Relaxed crystal structures

Mn3Ni2PtAs3 (I-4m2), relaxed in r2SCAN:
{"group": "I-4m2", "cell": {"a": 4.015, "c": 17.546}, "sites": [["Pt", "2a", 0, 0, 0], ["Ni", "4e", 0, 0, 0.3291], ["As", "4f", 0, 0.5, 0.0924], ["As", "2d", 0, 0.5, 0.75], ["Mn", "4f", 0, 0.5, 0.9081], ["Mn", "2c", 0, 0.5, 0.25]]}

Mn3Ni2PdAs3 (I-4m2), relaxed in r2SCAN:
{"group": "I-4m2", "cell": {"a": 3.995, "c": 17.691}, "sites": [["Pd", "2a", 0, 0, 0], ["Ni", "4e", 0, 0, 0.3285], ["As", "4f", 0, 0.5, 0.0932], ["As", "2d", 0, 0.5, 0.75], ["Mn", "4f", 0, 0.5, 0.9081], ["Mn", "2c", 0, 0.5, 0.25]]}

Mn2NiCuAs2 (P-4m2), relaxed in r2SCAN:
{"group": "P-4m2", "cell": {"a": 4.022, "c": 5.77}, "sites": [["Cu", "1a", 0, 0, 0], ["Ni", "1c", 0.5, 0.5, 0.5], ["As", "2g", 0, 0.5, 0.2583], ["Mn", "2g", 0, 0.5, 0.7411]]}

Mn3Ni4As3 (I-4m2), relaxed in r2SCAN:
{"group": "I-4m2", "cell": {"a": 4.005, "c": 17.18}, "sites": [["Ni", "2a", 0, 0, 0], ["Ni", "2b", 0, 0, 0.5], ["Ni", "4e", 0, 0, 0.3307], ["As", "4f", 0, 0.5, 0.0849], ["As", "2d", 0, 0.5, 0.75], ["Mn", "4f", 0, 0.5, 0.9089], ["Mn", "2c", 0, 0.5, 0.25]]}

Mn3NiPd2As3 (Amm2), relaxed in r2SCAN:
{"group": "Amm2", "cell": {"a": 3.741, "b": 11.677, "c": 6.287}, "sites": [["Ni", "2a", 0, 0, 0.25], ["Pd", "4d", 0, 0.1347, 0.8808], ["Mn", "2b", 0.5, 0, 0.5774], ["Mn", "4e", 0.5, 0.2975, 0.7021], ["As", "4d", 0, 0.3429, 0.9858], ["As", "2b", 0.5, 0, 0.0176]]}

Mn3RhPd2As3 (Amm2), relaxed in r2SCAN:
{"group": "Amm2", "cell": {"a": 3.678, "b": 11.864, "c": 6.501}, "sites": [["Rh", "2a", 0, 0, 0.256], ["Pd", "4d", 0, 0.1469, 0.9006], ["Mn", "2b", 0.5, 0, 0.6071], ["Mn", "4e", 0.5, 0.3011, 0.7206], ["As", "4d", 0, 0.3469, 1.0148], ["As", "2b", 0.5, 0, 0.0027]]}

Mn3CoPd2As3 (Amm2), relaxed in r2SCAN:
{"group": "Amm2", "cell": {"a": 3.729, "b": 11.436, "c": 6.435}, "sites": [["Co", "2a", 0, 0, 0.25], ["Pd", "4d", 0, 0.1312, 0.8607], ["Mn", "2b", 0.5, 0, 0.5873], ["Mn", "4e", 0.5, 0.2919, 0.6869], ["As", "4d", 0, 0.3419, 0.9744], ["As", "2b", 0.5, 0, 0.0236]]}

Mn3Ni2PdAs3 (Amm2), relaxed in r2SCAN:
{"group": "Amm2", "cell": {"a": 3.73, "b": 10.812, "c": 6.483}, "sites": [["Pd", "2a", 0, 0, 0.255], ["Ni", "4d", 0, 0.1238, 0.8692], ["Mn", "2b", 0.5, 0, 0.5935], ["Mn", "4e", 0.5, 0.2959, 0.7078], ["As", "4d", 0, 0.3248, 0.0132], ["As", "2b", 0.5, 0, 0.9808]]}

Mn3Ni2PdAs3 (Imm2), relaxed in r2SCAN:
{"group": "Imm2", "cell": {"a": 4.016, "b": 12.042, "c": 5.845}, "sites": [["Pd", "2a", 0, 0, 0], ["Ni", "4d", 0, 0.3304, -0.0023], ["As", "4d", 0, 0.1736, 0.2597], ["As", "2b", 0, 0.5, 0.2259], ["Mn", "4d", 0, 0.1704, 0.7379], ["Mn", "2b", 0, 0.5, 0.7672]]}
